Relaxed point defects in In2CaO4 (P4122)

Each is one defect in a periodic cell, named by the atoms that it adds and removes. Nearby atoms may have rearranged, and its site needn't be the most stable one. Unless it was free, the lattice is the bulk crystal's, which may come from another functional.

One interstitial In atom (Ca16In33O64, charge +3), loosely relaxed in r2SCAN:
113
Lattice="6.5229 6.5229 -9.1988 6.5229 -6.5229 -9.1988 -6.5229 6.5229 -9.1988" pbc="T T T"
O 6.419 5.015 -25.274
In 6.577 4.888 -23.146
O 5.001 6.459 -23.118
Ca 3.296 4.902 -22.979
O 4.996 3.377 -22.946
O 6.78 4.994 -21.021
Ca 8.182 3.198 -20.847
In 1.665 6.573 -20.709
O 3.19 8.056 -20.687
Ca 1.646 9.8 -20.665
O 6.595 1.573 -20.536
O 3.253 4.982 -20.356
In 5.326 4.972 -19.711
O 1.546 0.122 -18.487
O 8.113 0.133 -18.496
O 8.011 3.265 -18.451
O 1.576 6.456 -18.468
In -0.002 1.616 -18.387
Ca 3.284 1.596 -18.377
In 6.55 1.679 -18.385
Ca 9.781 1.739 -18.385
O 4.865 3.375 -18.4
Ca 3.281 8.229 -18.372
O 5.025 0.129 -18.279
O 11.467 0.138 -18.288
O 1.584 3.346 -18.34
O 4.891 6.476 -18.277
O 1.545 9.687 -18.34
In 3.105 4.893 -18.089
In 0.232 4.907 -17.797
O 3.392 -1.527 -16.22
O -0.109 1.609 -16.247
O 6.485 1.55 -16.223
O -0.124 8.029 -16.241
O 9.859 -1.524 -16.085
In 4.907 0.019 -16.1
In 11.364 0.023 -16.111
O 3.384 1.585 -16.076
O 9.822 1.551 -16.075
O 3.482 4.991 -16.097
O 3.389 8.061 -16.073
O 6.474 -1.513 -15.985
Ca 4.986 3.239 -15.977
In 4.954 6.567 -16
O 6.489 5.013 -15.917
O -0.263 5.007 -15.847
In 1.602 1.689 -15.006
In 1.597 8.053 -15.016
In 8.114 1.597 -14.909
O 1.56 9.855 -13.971
Ca 3.247 -1.624 -13.935
O 5.023 -0.07 -13.9
O 5.007 6.457 -13.853
O 8.1 -3.161 -13.821
In 6.555 -1.64 -13.82
O 1.562 -0.025 -13.797
O 8.059 3.33 -13.775
O 1.524 3.355 -13.787
Ca 3.238 4.905 -13.812
O -1.573 6.462 -13.813
O 5.009 -3.146 -13.732
O -1.574 3.366 -13.681
O 4.99 3.374 -13.707
Ca -3.284 4.901 -13.722
In -0.013 4.889 -13.72
In 6.536 4.89 -13.73
O 8.095 -0.086 -13.643
O 1.518 6.472 -13.644
In -1.593 1.6 -12.633
In 4.964 1.618 -12.647
In -1.584 8.154 -12.613
Ca 8.18 -3.298 -11.556
O 3.079 -1.544 -11.646
O 6.656 -1.531 -11.568
In 1.676 0.083 -11.625
O 0.112 5.001 -11.558
O 6.618 5.008 -11.553
O 3.241 1.52 -11.493
Ca 1.673 3.277 -11.471
O 3.188 4.995 -11.472
In -4.853 6.534 -11.464
In 1.682 6.539 -11.467
O -3.329 8.092 -11.484
O 3.234 8.1 -11.484
O 0.067 1.515 -11.362
O -3.341 4.987 -11.391
O 6.618 -4.944 -11.33
O 6.607 1.522 -11.32
In 4.78 -1.552 -10.666
In -1.566 4.945 -10.319
In 4.91 4.952 -10.336
O 1.49 0.046 -9.394
O 5.176 -3.091 -9.195
Ca 3.259 1.595 -9.184
In 0.026 1.67 -9.2
In 6.504 1.719 -9.178
O -1.513 3.171 -9.221
O 4.938 3.175 -9.231
O 5.15 -0.11 -9.083
O 1.589 3.173 -9.149
In -4.91 4.941 -8.068
In 1.623 4.952 -8.062
In 1.582 -1.563 -8.031
O -0.044 1.543 -7.037
O 3.294 -1.521 -6.882
O 3.314 1.562 -6.879
Ca -1.597 3.276 -6.895
Ca 4.858 3.283 -6.902
In 4.777 0.048 -6.75
Ca 4.778 -3.29 -6.737
In 1.59 1.6 -5.723
O 1.536 -0.043 -4.431
In -1.567 1.611 -3.432

One interstitial In atom (Ca16In33O64, charge +1), loosely relaxed in r2SCAN:
113
Lattice="6.5229 6.5229 -9.1988 6.5229 -6.5229 -9.1988 -6.5229 6.5229 -9.1988" pbc="T T T"
O 6.426 4.958 -25.174
O 4.944 6.398 -23.078
O 8.03 3.338 -22.99
In 6.498 4.863 -23.004
O 4.907 3.412 -22.891
In 4.947 8.088 -21.82
O 2.766 4.943 -20.947
Ca 8.205 3.229 -20.735
O 6.535 4.979 -20.671
O 3.16 7.975 -20.743
Ca 1.656 9.778 -20.712
O 6.625 1.562 -20.536
In 4.468 4.988 -20.03
O 1.512 6.596 -18.58
O 1.538 0.095 -18.52
O 8.092 0.108 -18.491
O 5.005 3.344 -18.548
In 6.52 1.578 -18.398
Ca 3.231 1.681 -18.442
O 1.524 3.204 -18.442
In 6.516 4.868 -18.395
O 5.003 6.449 -18.386
Ca 3.236 8.138 -18.431
O 1.553 9.7 -18.399
O 4.947 0.111 -18.303
O 11.498 0.094 -18.267
Ca 9.806 1.678 -18.35
O 8.034 3.342 -18.256
In 1.628 4.936 -17.29
In 1.56 11.452 -17.274
O 6.417 1.562 -16.259
O 9.86 -1.546 -16.206
O -0.012 1.453 -16.212
O -0.024 8.138 -16.202
O 3.301 -1.546 -16.139
In 4.819 0.002 -16.127
In 11.4 -0.015 -16.098
O 3.325 1.566 -16.117
Ca 4.839 3.229 -16.06
O 3.374 4.974 -16.134
O 6.515 4.977 -16.129
In 4.82 6.549 -16.071
O 3.317 8.061 -16.116
O 6.389 -1.529 -16.037
O 9.911 1.587 -16.041
Ca -1.436 3.196 -15.993
In -1.461 6.578 -16.007
O 0.064 5.006 -15.913
In 8.112 1.64 -14.991
In 1.625 1.578 -14.927
In 1.621 8.116 -14.919
Ca 9.634 -1.621 -13.963
O 4.904 -0.061 -13.958
In 6.433 -1.646 -13.852
O 8.131 3.406 -13.887
O 5.021 6.422 -13.936
O 4.914 -3.211 -13.81
Ca 3.23 -1.65 -13.818
O 7.933 -0.035 -13.764
O 1.603 3.313 -13.785
O 5.012 3.338 -13.806
Ca 3.288 4.873 -13.778
In 6.545 4.861 -13.789
O -1.417 6.488 -13.827
O 1.5 -0.099 -13.661
O -1.445 3.335 -13.672
In 0.084 4.878 -13.741
Ca -3.122 4.903 -13.626
O 1.614 6.462 -13.637
In 4.898 1.594 -12.676
In 4.893 8.099 -12.669
In -1.596 8.161 -12.599
O 6.452 -1.518 -11.679
Ca 7.951 -3.329 -11.599
In 7.976 0.054 -11.584
O 0.127 4.995 -11.556
O 6.612 4.958 -11.615
O -3.397 8.108 -11.551
O 3.146 -1.548 -11.463
In 1.701 0.027 -11.524
O 3.201 1.541 -11.479
Ca 1.674 3.267 -11.469
O 3.217 4.976 -11.457
In -4.886 6.507 -11.489
In 1.698 6.524 -11.467
O 3.194 8.086 -11.477
O 6.538 1.614 -11.387
O -3.345 4.977 -11.382
O 0.113 1.501 -11.339
In 4.888 -1.587 -10.303
In -1.57 4.93 -10.327
In 4.954 4.93 -10.318
O -1.572 3.154 -9.25
In 6.518 -4.878 -9.195
O 1.513 -0.072 -9.218
Ca 3.279 1.619 -9.161
In -0.004 1.703 -9.2
In 6.518 1.682 -9.195
O 4.963 3.18 -9.19
O 4.986 -3.317 -9.148
O 1.563 3.155 -9.147
O 4.999 0.072 -9.01
In 1.564 4.929 -8.066
In 2.065 -1.539 -7.591
O -0.118 1.499 -7.061
Ca -1.681 3.266 -6.928
Ca 4.86 3.255 -6.877
O 3.356 1.455 -6.848
O 3.747 -1.578 -6.637
In 1.569 1.561 -5.773
O 1.437 3.331 -4.721
O 1.569 -0.123 -4.508
O 0.002 1.452 -2.177

One interstitial In atom (Ca16In33O64, charge +2, atomic moments summing to 0.7 μB), loosely relaxed in r2SCAN:
113
Lattice="6.5229 6.5229 -9.1988 6.5229 -6.5229 -9.1988 -6.5229 6.5229 -9.1988" pbc="T T T"
O 6.423 4.957 -25.176
O 4.947 6.396 -23.072
O 8.028 3.338 -22.989
In 6.498 4.861 -23.01
O 4.909 3.412 -22.88
In 4.953 8.091 -21.823
O 2.775 4.942 -20.939
Ca 8.208 3.227 -20.736
O 6.528 4.978 -20.659
O 3.171 7.968 -20.744
Ca 1.66 9.776 -20.715
O 6.625 1.566 -20.531
In 4.475 4.987 -20.033
O 5.004 3.358 -18.559
O 1.514 6.595 -18.58
O 1.538 0.097 -18.523
O 8.092 0.112 -18.491
In 6.519 1.576 -18.398
Ca 3.228 1.68 -18.441
Ca 9.81 1.678 -18.352
O 1.525 3.209 -18.44
In 6.515 4.871 -18.395
O 5.001 6.439 -18.397
Ca 3.233 8.142 -18.429
O 1.552 9.702 -18.4
O 4.946 0.114 -18.303
O 11.499 0.096 -18.267
O 8.035 3.359 -18.241
In 1.621 4.938 -17.288
In 1.557 11.453 -17.276
O 6.416 1.566 -16.264
O 9.858 -1.544 -16.205
O -0.013 1.451 -16.212
O -0.026 8.138 -16.203
O 3.297 -1.545 -16.139
In 4.817 0.001 -16.128
In 11.398 -0.016 -16.099
O 3.322 1.564 -16.114
Ca 4.834 3.227 -16.057
O 3.375 4.976 -16.14
O 6.52 4.977 -16.137
In 4.814 6.551 -16.072
O 3.315 8.06 -16.114
O 6.388 -1.527 -16.038
O 9.908 1.587 -16.04
Ca -1.435 3.195 -15.994
In -1.463 6.578 -16.009
O 0.06 5.007 -15.911
In 8.11 1.632 -14.992
In 1.622 1.574 -14.926
In 1.616 8.116 -14.92
Ca 9.634 -1.621 -13.962
O 4.903 -0.059 -13.958
In 6.43 -1.645 -13.854
O 8.129 3.407 -13.902
O 5.024 6.42 -13.941
O 4.914 -3.214 -13.808
Ca 3.231 -1.651 -13.818
O 7.933 -0.037 -13.76
O 1.603 3.31 -13.786
O 5.014 3.338 -13.805
Ca 3.288 4.872 -13.777
In 6.544 4.86 -13.784
O -1.417 6.486 -13.832
O 1.495 -0.102 -13.655
O -1.442 3.335 -13.672
In 0.087 4.879 -13.74
Ca -3.121 4.902 -13.628
O 1.615 6.464 -13.636
In 4.902 1.594 -12.675
In 4.897 8.096 -12.668
In -1.595 8.153 -12.599
O 6.457 -1.516 -11.682
Ca 7.951 -3.329 -11.598
In 7.979 0.054 -11.582
O 0.127 4.997 -11.555
O 6.615 4.957 -11.615
O -3.393 8.108 -11.553
O 3.144 -1.546 -11.455
In 1.705 0.028 -11.523
O 3.203 1.539 -11.479
Ca 1.677 3.269 -11.468
O 3.22 4.977 -11.455
In -4.884 6.506 -11.491
In 1.7 6.523 -11.467
O 3.196 8.085 -11.481
O 6.541 1.614 -11.387
O -3.343 4.978 -11.385
O 0.117 1.494 -11.332
In 4.897 -1.585 -10.306
In -1.571 4.933 -10.327
In 4.959 4.931 -10.317
O -1.57 3.153 -9.253
In 6.518 -4.877 -9.196
O 4.987 -3.313 -9.151
O 1.513 -0.084 -9.203
Ca 3.283 1.622 -9.163
In -0.005 1.707 -9.199
In 6.519 1.683 -9.196
O 4.964 3.18 -9.19
O 1.562 3.154 -9.143
O 4.998 0.071 -9.011
In 1.564 4.932 -8.067
In 2.055 -1.537 -7.581
O -0.123 1.493 -7.065
Ca -1.684 3.269 -6.928
Ca 4.856 3.253 -6.875
O 3.345 1.447 -6.848
O 3.739 -1.58 -6.648
In 1.563 1.565 -5.769
O 1.435 3.333 -4.722
O 1.568 -0.125 -4.516
O 0.005 1.451 -2.179

O in place of one Ca atom (Ca15In32O65, charge +2, atomic moments summing to 1.7 μB), loosely relaxed in r2SCAN:
112
Lattice="6.5229 6.5229 -9.1988 6.5229 -6.5229 -9.1988 -6.5229 6.5229 -9.1988" pbc="T T T"
O 6.434 4.996 -25.184
O 4.984 6.453 -23.13
O 4.977 3.349 -22.994
O 8.044 3.337 -22.997
In 6.51 4.868 -23.015
O 3.133 5 -20.763
O 6.567 4.97 -20.808
Ca 1.693 3.228 -20.708
Ca 8.134 3.255 -20.68
O 3.197 8.035 -20.723
In 4.847 5.209 -19.714
O 1.561 6.625 -18.554
O 4.495 3.327 -18.467
In 0.016 1.496 -18.398
In 6.501 1.5 -18.408
Ca 9.783 1.673 -18.4
O 3.267 2.562 -18.401
O 7.894 3.147 -18.358
Ca 3.262 8.228 -18.401
O 1.527 9.716 -18.391
O 4.99 0.053 -18.303
O 11.466 0.053 -18.286
O 2.055 3.338 -18.339
O 4.963 6.625 -18.247
In 8.085 4.914 -17.245
In 1.594 11.447 -17.243
In 1.679 5.214 -17.083
O 6.369 1.53 -16.262
O 9.862 -1.569 -16.152
In 4.829 -0.072 -16.193
O -0.064 1.528 -16.249
O -0.05 8.023 -16.228
O 3.325 -1.59 -16.107
In 11.358 -0.016 -16.11
O 9.85 1.555 -16.089
Ca 4.832 3.228 -16.094
Ca -1.61 3.254 -16.122
O 3.326 8.032 -16.08
O 6.444 -1.559 -15.992
O -0.042 4.968 -15.994
O 3.394 4.999 -16.038
O 6.42 4.954 -15.973
In 4.907 6.539 -16.049
O 3.312 1.487 -15.842
In 8.071 1.594 -15.003
In 1.603 8.137 -14.931
In 1.454 1.578 -14.842
O 4.959 -0.071 -13.973
O -1.516 6.411 -13.96
Ca 9.758 -1.634 -13.862
O 8.061 3.328 -13.856
O 5.024 6.451 -13.873
O 8.067 -3.2 -13.815
Ca 3.26 -1.657 -13.778
In 6.515 -1.662 -13.819
O -1.519 3.335 -13.805
O 1.547 3.349 -13.808
O 4.98 3.323 -13.787
In 0.014 4.867 -13.787
In 6.532 4.861 -13.784
O 4.984 -3.193 -13.747
O 8.023 -0.073 -13.729
Ca 3.289 4.89 -13.741
O 1.539 6.453 -13.674
O 1.516 -0.11 -13.642
In -1.458 8.101 -12.76
In -1.603 1.612 -12.671
In 4.91 1.577 -12.662
O -3.31 8.01 -11.753
O 6.628 -1.568 -11.629
In 8.141 0.016 -11.554
O 0.09 4.996 -11.618
O 6.602 4.966 -11.61
In 1.655 -0.018 -11.474
O 3.172 1.524 -11.534
Ca 1.626 3.245 -11.481
Ca 8.159 3.235 -11.525
O -3.327 4.931 -11.495
O 3.182 4.953 -11.452
In 1.688 6.508 -11.494
O 3.196 8.078 -11.514
O 3.181 -1.579 -11.426
O 0.051 1.5 -11.374
O 6.584 1.523 -11.398
In -4.827 6.453 -11.41
O 0.066 8.051 -11.358
O 6.676 -4.992 -11.342
In 4.962 -1.609 -10.358
In -1.594 4.925 -10.362
In 4.928 4.893 -10.346
O 1.508 0.058 -9.311
O -4.991 6.577 -9.299
O 1.578 6.578 -9.319
O 5.152 -3.377 -9.246
Ca 3.263 1.603 -9.201
In 0.003 1.664 -9.187
In 6.521 1.663 -9.217
O -1.527 3.194 -9.211
O 1.556 3.153 -9.17
O 4.969 3.152 -9.234
O 5.016 0.057 -9.091
In 1.593 4.895 -8.061
O 3.344 -1.579 -6.978
O -0.061 1.523 -7.006
In 4.87 -0.018 -6.929
O 3.353 1.524 -6.868
Ca -1.638 3.234 -6.878
Ca 4.898 3.246 -6.923
In 1.614 1.578 -5.741
Ca 3.263 -1.66 -4.625
O 1.565 -0.072 -4.43
In -1.548 1.596 -3.402

O in place of one Ca atom (Ca15In32O65, charge -2), loosely relaxed in r2SCAN:
112
Lattice="6.5229 6.5229 -9.1988 6.5229 -6.5229 -9.1988 -6.5229 6.5229 -9.1988" pbc="T T T"
O 6.427 4.961 -25.175
O 4.965 6.43 -23.124
O 4.987 3.334 -22.98
O 8.059 3.31 -23.011
In 6.514 4.852 -23.006
In 4.896 8.108 -21.867
O 6.606 4.987 -20.834
O 3.199 5.12 -20.799
Ca 8.16 3.242 -20.673
O 3.166 8.098 -20.721
Ca 1.937 3.226 -20.441
In 4.89 5.128 -19.645
O 5.444 3.374 -18.533
O 3.923 3.457 -18.52
O 1.541 6.631 -18.531
In 6.52 1.507 -18.414
In 0.076 1.63 -18.361
Ca 9.797 1.604 -18.408
O 8.075 3.111 -18.364
Ca 3.245 8.207 -18.397
O 1.509 9.702 -18.382
O 11.505 0.06 -18.271
O 1.339 3.28 -18.285
O 4.969 6.659 -18.252
O 5.074 -0.021 -18.245
In 8.054 4.868 -17.258
In 1.584 11.455 -17.253
In 1.602 4.973 -17.22
Ca 4.687 3.233 -16.316
O -0.128 1.505 -16.179
O 6.383 1.539 -16.247
O -0.08 8.041 -16.218
O 3.315 -1.598 -16.116
O 9.848 -1.581 -16.149
In 4.781 0.004 -16.13
In 11.366 -0.021 -16.105
O 9.827 1.521 -16.074
In 4.863 6.537 -16.06
O 3.336 8.091 -16.074
O 6.374 4.949 -16.005
O -0.11 4.988 -15.968
O 3.289 5.069 -16.041
O 6.444 -1.555 -15.946
O 3.357 1.507 -15.795
In 8.049 1.58 -14.99
In 1.541 1.572 -14.929
In 1.6 8.093 -14.945
O 5 -0.149 -13.904
O -1.53 6.407 -13.947
O 4.973 6.441 -13.891
O 8.072 -3.207 -13.763
Ca 3.255 -1.662 -13.792
In 6.529 -1.71 -13.754
Ca 9.747 -1.663 -13.842
O -1.573 3.322 -13.792
O 1.505 3.324 -13.802
O 4.967 3.315 -13.842
O 8.055 3.311 -13.846
In -0.015 4.848 -13.804
Ca 3.268 4.836 -13.783
In 6.495 4.83 -13.827
O 4.963 -3.217 -13.748
O 1.509 -0.114 -13.662
O 8.035 -0.075 -13.707
O 1.538 6.421 -13.683
In 4.895 1.573 -12.732
In -1.535 8.085 -12.683
O -3.344 7.987 -11.811
O 6.661 -1.588 -11.589
O 0.073 4.968 -11.625
O 6.582 4.975 -11.644
O 3.195 -1.562 -11.461
In 1.656 -0.019 -11.499
In 8.138 0.024 -11.532
O 3.172 1.533 -11.543
Ca 1.615 3.24 -11.492
Ca 8.119 3.262 -11.516
O -3.341 4.918 -11.483
O 3.198 4.928 -11.463
In -4.809 6.53 -11.453
In 1.689 6.485 -11.517
O 3.201 8.044 -11.539
O 6.673 -4.961 -11.354
O 0.043 1.509 -11.374
O 6.552 1.532 -11.406
O 0.117 8.006 -11.398
In 4.973 -1.645 -10.353
In -1.614 4.927 -10.354
In 4.958 4.92 -10.339
O 1.512 0.045 -9.32
O -5.088 6.511 -9.344
O 1.586 6.538 -9.337
O 4.926 -3.379 -9.237
Ca 3.251 1.606 -9.204
In 6.508 1.639 -9.211
In 0.001 1.651 -9.175
O -1.533 3.183 -9.211
O 1.546 3.156 -9.172
O 4.96 3.159 -9.225
O 4.981 0.053 -9.089
In 1.554 4.898 -8.037
O -0.06 1.528 -6.987
Ca 4.861 -3.272 -6.931
O 3.293 -1.564 -6.943
In 4.849 -0.025 -6.912
O 3.323 1.528 -6.865
Ca 4.878 3.236 -6.904
Ca -1.623 3.26 -6.879
In 1.607 1.572 -5.667
Ca 3.235 -1.65 -4.611
O 1.492 -0.143 -4.492
In -1.521 1.577 -3.397

O in place of one Ca atom (Ca15In32O65, charge -4), loosely relaxed in r2SCAN:
112
Lattice="6.5229 6.5229 -9.1988 6.5229 -6.5229 -9.1988 -6.5229 6.5229 -9.1988" pbc="T T T"
O 6.464 4.995 -25.194
O 8.101 3.341 -23.069
O 5.005 6.476 -23.126
O 4.987 3.408 -23.025
In 6.533 4.865 -23.001
In 4.897 8.11 -21.815
O 6.662 4.949 -20.854
Ca 8.277 3.225 -20.732
O 3.215 5.164 -20.732
O 3.161 8.117 -20.684
Ca 1.623 9.786 -20.666
Ca 2.068 3.177 -20.523
O 4.45 2.706 -19.908
In 4.931 4.79 -19.583
In 6.274 1.838 -18.608
O 8.246 3.058 -18.483
O 1.512 6.642 -18.491
Ca 9.79 1.528 -18.397
In 0.126 1.689 -18.371
Ca 3.262 8.159 -18.361
O 5.057 0.072 -18.321
O 11.573 0.058 -18.262
O 1.487 3.299 -18.336
O 1.511 9.698 -18.341
O 4.949 6.619 -18.248
O 5.842 3.869 -17.999
In 7.811 4.737 -17.313
In 1.537 4.972 -17.208
O 6.391 1.57 -16.304
O 3.354 -1.581 -16.157
O 9.862 -1.541 -16.168
In 4.821 0.038 -16.209
O -0.115 1.563 -16.196
Ca 4.743 3.232 -16.156
O -0.096 8.024 -16.192
In 11.403 0.002 -16.102
O 9.83 1.504 -16.053
O 3.274 5.016 -16.081
O 6.416 -1.51 -15.963
O -0.153 4.963 -15.955
In 4.899 6.507 -16.044
O 3.346 8.069 -16.034
O 3.324 1.509 -15.906
O 6.363 4.975 -15.781
In 8.022 1.592 -15.011
In 1.555 1.592 -14.938
In 1.585 8.082 -14.924
O 4.993 -0.093 -13.938
O -1.536 6.44 -13.885
O 8.055 -3.064 -13.818
In 6.515 -1.652 -13.752
Ca 3.265 -1.617 -13.842
Ca 9.76 -1.584 -13.824
O -1.617 3.326 -13.765
O 1.468 3.323 -13.783
O 4.875 3.264 -13.75
O 8.019 3.258 -13.775
Ca 3.207 4.847 -13.787
In -0.067 4.868 -13.768
O 4.88 6.423 -13.834
O 4.956 -3.185 -13.734
O 1.534 -0.08 -13.661
O 8.024 -0.027 -13.68
In 6.399 4.758 -13.707
O 1.527 6.396 -13.684
In 4.876 1.523 -12.634
O -3.678 7.943 -12.58
In -1.629 8.238 -12.543
O 6.647 -1.554 -11.577
O 0.066 4.929 -11.601
O 3.256 -1.523 -11.506
In 1.637 -0.045 -11.464
In 8.15 0.023 -11.491
O 3.154 1.511 -11.467
Ca 1.603 3.218 -11.461
O 6.55 4.935 -11.543
O -3.346 4.959 -11.454
In -4.868 6.524 -11.501
In 1.668 6.478 -11.476
O 0.23 8.021 -11.516
O 3.252 7.994 -11.525
O 6.681 -4.921 -11.364
O 6.55 1.539 -11.355
O 3.172 4.908 -11.44
O 0.047 1.508 -11.345
In 4.973 -1.653 -10.323
In -1.601 4.942 -10.317
In 4.899 4.9 -10.283
O -5.006 6.581 -9.375
O 1.494 0.007 -9.294
O 1.514 6.562 -9.333
O 4.982 -3.4 -9.218
In 6.489 1.639 -9.167
O 4.921 3.13 -9.195
O -1.537 3.178 -9.19
In -0.012 1.597 -9.117
Ca 3.197 1.563 -9.112
O 1.523 3.148 -9.143
O 4.971 0.04 -9.047
In -4.907 4.978 -8.089
In 1.539 4.935 -8.05
O 3.191 -1.576 -6.96
Ca 4.781 -3.261 -6.919
In 4.785 -0.035 -6.852
O -0.01 1.521 -6.894
Ca -1.586 3.237 -6.854
Ca 4.872 3.248 -6.877
O 3.322 1.542 -6.8
In 1.724 1.539 -5.413
Ca 3.174 -1.621 -4.612
O 1.334 -0.29 -4.458
In -1.514 1.585 -3.412

O in place of one Ca atom (Ca15In32O65, charge +1, atomic moments summing to 0.9 μB), loosely relaxed in r2SCAN:
112
Lattice="6.5229 6.5229 -9.1988 6.5229 -6.5229 -9.1988 -6.5229 6.5229 -9.1988" pbc="T T T"
O 6.432 4.993 -25.19
O 4.981 6.451 -23.131
O 4.988 3.345 -22.994
O 8.05 3.338 -22.997
In 6.512 4.868 -23.019
O 3.141 5.005 -20.765
O 6.566 4.967 -20.804
Ca 1.726 3.201 -20.741
Ca 8.128 3.248 -20.684
O 3.196 8.041 -20.722
In 4.85 5.193 -19.707
O 1.562 6.621 -18.551
O 4.495 3.321 -18.451
In 0.019 1.488 -18.409
In 6.498 1.492 -18.397
Ca 9.782 1.676 -18.4
O 3.267 2.555 -18.398
O 7.892 3.148 -18.361
O 2.056 3.333 -18.352
Ca 3.262 8.226 -18.401
O 1.528 9.712 -18.391
O 5.011 0.034 -18.276
O 11.46 0.053 -18.289
O 4.961 6.62 -18.25
In 8.078 4.909 -17.238
In 1.678 5.2 -17.09
O -0.059 1.525 -16.256
O 6.382 1.541 -16.253
O 9.86 -1.567 -16.155
In 4.776 -0.023 -16.162
O -0.05 8.026 -16.231
O 3.311 -1.597 -16.103
In 11.363 -0.013 -16.112
O 9.855 1.556 -16.092
Ca -1.603 3.248 -16.118
Ca 4.8 3.2 -16.058
O 3.327 8.039 -16.08
O 6.425 -1.537 -15.991
O 6.404 4.944 -15.983
O -0.042 4.967 -15.998
O 3.387 5.005 -16.036
In 4.905 6.538 -16.047
O 3.327 1.513 -15.857
In 8.078 1.593 -15
In 1.526 1.575 -14.891
In 1.601 8.137 -14.929
O -1.509 6.412 -13.962
Ca 9.763 -1.643 -13.864
O 4.979 -0.1 -13.932
O 8.068 3.324 -13.855
O 5.006 6.451 -13.875
O 8.062 -3.188 -13.846
Ca 3.262 -1.65 -13.774
In 6.516 -1.658 -13.819
O -1.525 3.335 -13.804
O 1.537 3.344 -13.81
O 4.984 3.336 -13.754
In 0.011 4.866 -13.783
In 6.531 4.864 -13.783
O 4.977 -3.196 -13.748
O 8.041 -0.073 -13.727
Ca 3.283 4.882 -13.738
O 1.541 6.452 -13.673
O 1.509 -0.108 -13.641
In -1.6 1.611 -12.673
In 4.907 1.568 -12.674
In -1.526 8.097 -12.715
O -3.325 8.038 -11.746
O 6.643 -1.578 -11.618
In 8.143 0.015 -11.555
O 0.093 4.991 -11.613
O 6.621 4.987 -11.61
In 1.653 -0.018 -11.477
O 3.172 1.521 -11.53
Ca 1.628 3.243 -11.486
Ca 8.158 3.249 -11.526
O -3.311 4.926 -11.499
In 1.682 6.51 -11.491
O 3.191 8.078 -11.511
O 6.664 -4.98 -11.351
O 3.178 -1.584 -11.418
O 0.051 1.502 -11.371
O 6.587 1.524 -11.397
O 3.184 4.956 -11.449
In -4.774 6.502 -11.442
O 0.059 8.048 -11.351
In 4.969 -1.613 -10.362
In -1.591 4.932 -10.35
In 4.945 4.898 -10.358
O 1.509 0.057 -9.31
O -5.012 6.56 -9.329
O 1.583 6.577 -9.315
O 5.153 -3.376 -9.242
Ca 3.262 1.607 -9.202
In 0.004 1.663 -9.184
In 6.52 1.663 -9.22
O -1.526 3.189 -9.211
O 1.554 3.157 -9.17
O 4.97 3.157 -9.236
O 5.014 0.057 -9.092
In -4.931 4.933 -8.057
In 1.576 4.899 -8.049
O 3.347 -1.584 -6.984
O -0.062 1.524 -7.005
In 4.871 -0.017 -6.926
O 3.352 1.523 -6.873
Ca -1.635 3.249 -6.877
Ca 4.895 3.246 -6.92
In 1.617 1.568 -5.729
Ca 3.261 -1.654 -4.628
O 1.546 -0.102 -4.472
In -1.555 1.596 -3.406
